Relaxed surfaces of Rh2Pd3 (R-3m)

Miller indices refer to the conventional cell with roughly a = 2.8 Å, c = 33.8 Å. A slab's termination, or an adsorbate's site, needn't be the most stable one. Unless it was free, the lattice is the bulk crystal's, which may come from another functional.

A (0001) slab (3 Pd and 2 Rh atoms), relaxed in RPBE with the first atom held:
5
Lattice="2.7791 0 0 -1.3896 2.4068 0 0 0 23.326" pbc="T T F"
Rh 0 1.605 11.557
Pd 0 0 7.175
Rh 1.39 0.802 9.447
Pd 0 0 13.809
Pd 1.39 0.802 16.138

A (0001) slab with S added as an adsorbate (21 Pd, 14 Rh and 1 S atoms), relaxed in RPBE with the first 21 atoms held:
36
Lattice="-1.3896 7.2204 0 -6.9478 2.4068 0 0 0 23.326" pbc="T T F"
Pd 0 0 5.925
Pd -4.169 2.407 5.925
Pd -1.39 2.407 5.925
Pd -5.558 4.814 5.925
Pd -2.779 4.814 5.925
Pd -6.948 7.22 5.925
Pd -4.169 7.22 5.925
Rh -1.39 0.802 8.197
Rh -5.558 3.209 8.197
Rh -2.779 3.209 8.197
Rh -6.948 5.616 8.197
Rh -4.169 5.616 8.197
Rh -1.39 5.616 8.197
Rh -5.558 8.023 8.197
Rh -2.779 1.605 10.307
Rh -6.948 4.011 10.307
Rh -4.169 4.011 10.307
Rh -1.39 4.011 10.307
Rh -5.558 6.418 10.307
Rh -2.779 6.418 10.307
Rh -6.948 8.825 10.307
Pd -6.939 2.416 12.578
Pd -4.17 2.404 12.569
Pd -1.402 2.41 12.578
Pd -5.56 4.816 12.569
Pd -2.776 4.814 12.569
Pd -6.948 7.22 12.557
Pd -4.165 7.208 12.578
Pd -1.39 0.802 14.89
Pd -6.957 5.631 14.895
Pd -1.372 5.616 14.895
Pd -5.567 8.007 14.895
Pd -5.613 3.183 14.95
Pd -2.729 3.174 14.95
Pd -4.164 5.677 14.95
S -4.169 4.011 16.47

A (0001) slab with S added as an adsorbate (21 Pd, 14 Rh and 1 S atoms), relaxed in RPBE with the first 21 atoms held:
36
Lattice="-1.3896 7.2204 0 -6.9478 2.4068 0 0 0 23.326" pbc="T T F"
Pd 0 0 5.925
Pd -4.169 2.407 5.925
Pd -1.39 2.407 5.925
Pd -5.558 4.814 5.925
Pd -2.779 4.814 5.925
Pd -6.948 7.22 5.925
Pd -4.169 7.22 5.925
Rh -1.39 0.802 8.197
Rh -5.558 3.209 8.197
Rh -2.779 3.209 8.197
Rh -6.948 5.616 8.197
Rh -4.169 5.616 8.197
Rh -1.39 5.616 8.197
Rh -5.558 8.023 8.197
Rh -2.779 1.605 10.307
Rh -6.948 4.011 10.307
Rh -4.169 4.011 10.307
Rh -1.39 4.011 10.307
Rh -5.558 6.418 10.307
Rh -2.779 6.418 10.307
Rh -6.948 8.825 10.307
Pd 0 0 12.561
Pd -4.173 2.411 12.575
Pd -1.391 2.401 12.575
Pd -5.556 4.808 12.571
Pd -2.773 4.816 12.575
Pd -6.954 7.221 12.571
Pd -4.165 7.225 12.571
Pd -2.779 3.209 14.907
Pd -6.939 5.629 14.892
Pd -4.185 5.617 14.892
Pd -5.551 8.008 14.892
Pd -1.435 0.839 14.964
Pd -5.504 3.231 14.964
Pd -1.398 5.558 14.964
S 0 0 16.488
